Relaxed structures from a DFT study of the Σ7 (321)[-111] symmetric tilt grain boundary in bcc Ta

They can include metastable forms and reference structures, such as a clean host or a free molecule. Learned potentials proposed many of the starting structures, and made any amorphous part.

One form of the boundary (Ta28), relaxed in r2SCAN:
{"group": "P2_1", "cell": {"a": 2.862, "b": 24.916, "c": 7.203, "beta": 97.61}, "sites": [["Ta", "2a", 0.0441, 0.9989, 0.3535], ["Ta", "2a", 0.0563, 0.6355, 0.0733], ["Ta", "2a", 0.0666, 0.1749, 0.5527], ["Ta", "2a", 0.0722, 0.3298, 0.8814], ["Ta", "2a", 0.1533, 0.4608, 0.2957], ["Ta", "2a", 0.2237, 0.8467, 0.7686], ["Ta", "2a", 0.2343, 0.2866, 0.5329], ["Ta", "2a", 0.2689, 0.033, 0.9915], ["Ta", "2a", 0.3175, 0.6064, 0.722], ["Ta", "2a", 0.3617, 0.2248, 0.2159], ["Ta", "2a", 0.3925, 0.7333, 0.1397], ["Ta", "2a", 0.3967, 0.4299, 0.94], ["Ta", "2a", 0.4121, 0.8925, 0.4244], ["Ta", "2a", 0.4846, 0.0685, 0.6295]]}

One form of the boundary (Ta30), relaxed in r2SCAN:
{"group": "P2_1", "cell": {"a": 2.862, "b": 26.675, "c": 7.203, "beta": 97.61}, "sites": [["Ta", "2a", 0.0524, 0.1934, 0.7466], ["Ta", "2a", 0.0577, 0.5322, 0.4726], ["Ta", "2a", 0.1169, 0.8909, 0.9445], ["Ta", "2a", 0.1514, 0.0649, 0.1677], ["Ta", "2a", 0.1729, 0.2297, 0.3716], ["Ta", "2a", 0.1754, 0.3741, 0.7048], ["Ta", "2a", 0.2079, 0.6655, 0.9029], ["Ta", "2a", 0.2619, 0.4973, 0.1186], ["Ta", "2a", 0.2892, 0.7842, 0.3202], ["Ta", "2a", 0.305, 0.9333, 0.5993], ["Ta", "2a", 0.3407, 0.3343, 0.3539], ["Ta", "2a", 0.3849, 0.0975, 0.8119], ["Ta", "2a", 0.4111, 0.6307, 0.5507], ["Ta", "2a", 0.4707, 0.2766, 0.036], ["Ta", "2a", 0.4933, 0.9672, 0.2347]]}

One form of the boundary (Ta58), relaxed in r2SCAN:
{"group": "P2_1", "cell": {"a": 2.862, "b": 25.789, "c": 14.31, "beta": 93.82}, "sites": [["Ta", "2a", 0.0052, 0.4554, 0.9212], ["Ta", "2a", 0.0165, 0.2974, 0.1308], ["Ta", "2a", 0.0487, 0.6291, 0.0274], ["Ta", "2a", 0.0505, 0.7888, 0.187], ["Ta", "2a", 0.0923, 0.4816, 0.234], ["Ta", "2a", 0.0991, 0.694, 0.6858], ["Ta", "2a", 0.1025, 0.9264, 0.4003], ["Ta", "2a", 0.1094, 0.0953, 0.2871], ["Ta", "2a", 0.1393, 0.6408, 0.3551], ["Ta", "2a", 0.1447, 0.3527, 0.4533], ["Ta", "2a", 0.1995, 0.7453, 0.5165], ["Ta", "2a", 0.2076, 0.0475, 0.6156], ["Ta", "2a", 0.2122, 0.527, 0.5666], ["Ta", "2a", 0.2127, 0.1837, 0.8222], ["Ta", "2a", 0.2228, 0.8823, 0.7285], ["Ta", "2a", 0.2926, 0.0211, 0.943], ["Ta", "2a", 0.3023, 0.3909, 0.7809], ["Ta", "2a", 0.3084, 0.8492, 0.0408], ["Ta", "2a", 0.327, 0.5655, 0.8862], ["Ta", "2a", 0.3491, 0.1788, 0.139], ["Ta", "2a", 0.3607, 0.2327, 0.6562], ["Ta", "2a", 0.3705, 0.4126, 0.0944], ["Ta", "2a", 0.3965, 0.994, 0.2554], ["Ta", "2a", 0.4045, 0.8292, 0.3689], ["Ta", "2a", 0.4162, 0.7373, 0.0204], ["Ta", "2a", 0.4166, 0.1333, 0.4682], ["Ta", "2a", 0.4338, 0.2868, 0.3072], ["Ta", "2a", 0.4345, 0.5824, 0.2002], ["Ta", "2a", 0.4783, 0.4522, 0.4188]]}

One form of the boundary (Ta30), relaxed in r2SCAN:
{"group": "P2_1", "cell": {"a": 2.862, "b": 26.674, "c": 7.203, "beta": 97.61}, "sites": [["Ta", "2a", 0.0057, 0.9471, 0.2657], ["Ta", "2a", 0.0287, 0.6376, 0.4642], ["Ta", "2a", 0.0897, 0.2836, 0.9489], ["Ta", "2a", 0.1142, 0.8168, 0.6885], ["Ta", "2a", 0.1597, 0.58, 0.1461], ["Ta", "2a", 0.1944, 0.9809, 0.901], ["Ta", "2a", 0.2102, 0.1301, 0.1795], ["Ta", "2a", 0.2388, 0.4169, 0.3811], ["Ta", "2a", 0.293, 0.2487, 0.5967], ["Ta", "2a", 0.3256, 0.5403, 0.795], ["Ta", "2a", 0.3265, 0.6846, 0.1288], ["Ta", "2a", 0.3477, 0.8494, 0.3326], ["Ta", "2a", 0.3826, 0.0233, 0.5558], ["Ta", "2a", 0.4432, 0.3821, 0.027], ["Ta", "2a", 0.4466, 0.7209, 0.7538]]}

The boundary's supercell (Ta112), relaxed in r2SCAN:
112
Lattice="6.6781 -7.1392 0 4.7701 7.1392 0 0 0 24.9164" pbc="T T T"
Ta 5.042 -4.624 0.027
Ta 7.904 -4.624 0.027
Ta 4.088 2.515 0.027
Ta 6.95 2.515 0.027
Ta 4.145 -2.118 0.976
Ta 7.007 -2.118 0.977
Ta 9.869 -2.118 0.977
Ta 6.053 5.021 0.976
Ta 6.928 -6.717 1.749
Ta 3.112 0.422 1.75
Ta 5.974 0.422 1.749
Ta 8.836 0.422 1.748
Ta 6.024 -4.116 2.679
Ta 2.207 3.023 2.679
Ta 5.069 3.024 2.679
Ta 7.932 3.023 2.678
Ta 2.295 -1.654 3.808
Ta 5.157 -1.654 3.807
Ta 8.019 -1.653 3.808
Ta 4.203 5.486 3.809
Ta 1.114 0.846 4.246
Ta 3.976 0.845 4.246
Ta 6.838 0.846 4.245
Ta 9.7 0.847 4.244
Ta 4.128 -3.794 5.316
Ta 6.99 -3.794 5.316
Ta 3.174 3.345 5.317
Ta 6.036 3.345 5.316
Ta 6.229 -6.125 6.651
Ta 2.413 1.014 6.652
Ta 5.275 1.015 6.652
Ta 8.137 1.015 6.65
Ta 3.455 -1.528 6.86
Ta 6.317 -1.528 6.861
Ta 9.179 -1.528 6.861
Ta 5.363 5.611 6.859
Ta 4.623 -3.935 8.102
Ta 7.485 -3.934 8.102
Ta 3.669 3.205 8.102
Ta 6.531 3.205 8.102
Ta 1.516 0.533 9.087
Ta 4.379 0.533 9.086
Ta 7.241 0.533 9.086
Ta 10.102 0.534 9.086
Ta 2.598 -1.977 9.808
Ta 5.461 -1.977 9.808
Ta 8.323 -1.976 9.808
Ta 4.506 5.163 9.808
Ta 6.369 -4.485 10.753
Ta 2.554 2.654 10.753
Ta 5.415 2.654 10.753
Ta 8.277 2.654 10.753
Ta 0.648 0.068 11.638
Ta 3.51 0.068 11.637
Ta 6.372 0.068 11.638
Ta 9.234 0.068 11.638
Ta 4.498 -2.515 12.485
Ta 7.36 -2.515 12.485
Ta 3.544 4.624 12.485
Ta 6.406 4.624 12.485
Ta 5.395 -5.021 13.434
Ta 1.579 2.118 13.435
Ta 4.442 2.118 13.435
Ta 7.304 2.118 13.434
Ta 2.613 -0.422 14.206
Ta 5.475 -0.422 14.207
Ta 8.336 -0.422 14.208
Ta 4.52 6.717 14.207
Ta 3.517 -3.023 15.137
Ta 6.379 -3.024 15.137
Ta 9.241 -3.023 15.137
Ta 5.424 4.116 15.137
Ta 7.245 -5.486 16.267
Ta 3.429 1.653 16.266
Ta 6.291 1.654 16.265
Ta 9.154 1.654 16.266
Ta 1.748 -0.847 16.702
Ta 4.61 -0.846 16.703
Ta 7.472 -0.845 16.704
Ta 10.334 -0.846 16.704
Ta 5.412 -3.345 17.775
Ta 8.274 -3.345 17.775
Ta 4.458 3.794 17.774
Ta 7.32 3.794 17.774
Ta 3.311 -1.015 19.109
Ta 6.173 -1.015 19.11
Ta 9.035 -1.014 19.111
Ta 5.219 6.125 19.109
Ta 6.085 -5.611 19.317
Ta 2.269 1.528 19.319
Ta 5.131 1.528 19.32
Ta 7.993 1.528 19.318
Ta 4.917 -3.205 20.56
Ta 7.779 -3.205 20.56
Ta 3.963 3.934 20.56
Ta 6.825 3.935 20.56
Ta 1.346 -0.534 21.544
Ta 4.207 -0.533 21.544
Ta 7.07 -0.533 21.544
Ta 9.932 -0.533 21.545
Ta 6.942 -5.163 22.266
Ta 3.126 1.976 22.266
Ta 5.988 1.977 22.266
Ta 8.85 1.977 22.266
Ta 3.171 -2.654 23.211
Ta 6.033 -2.654 23.211
Ta 8.895 -2.654 23.211
Ta 5.079 4.485 23.211
Ta 2.214 -0.068 24.097
Ta 5.076 -0.068 24.096
Ta 7.938 -0.068 24.096
Ta 10.8 -0.068 24.096

The cleaved cell (Ta28, net moment 0.9 μB), relaxed in r2SCAN:
28
Lattice="2.8621 0 0 -0.954 7.1392 0 0 0 37.9164" pbc="T T F"
Ta 2.518 1.012 7.213
Ta -0.269 5.714 7.927
Ta 0.714 3.108 8.73
Ta 1.629 0.553 9.694
Ta 1.643 5.119 10.495
Ta -0.279 2.596 11.422
Ta 0.697 0.049 12.289
Ta 0.699 4.602 13.146
Ta 1.603 2.1 14.099
Ta 1.67 6.706 14.88
Ta -0.299 4.098 15.798
Ta 0.571 1.635 16.948
Ta 0.795 6.272 17.353
Ta 1.593 3.789 18.441
Ta -0.518 6.125 19.757
Ta 2.241 1.524 19.988
Ta 1.074 3.936 21.224
Ta 0.359 6.612 22.193
Ta 0.234 1.978 22.933
Ta 2.182 4.498 23.865
Ta 1.25 7.081 24.755
Ta 1.209 2.494 25.624
Ta 0.258 5.042 26.499
Ta 0.255 0.437 27.409
Ta 2.15 3.004 28.228
Ta 1.228 5.557 29.173
Ta 1.203 1.02 29.983
Ta 0.176 3.452 30.704
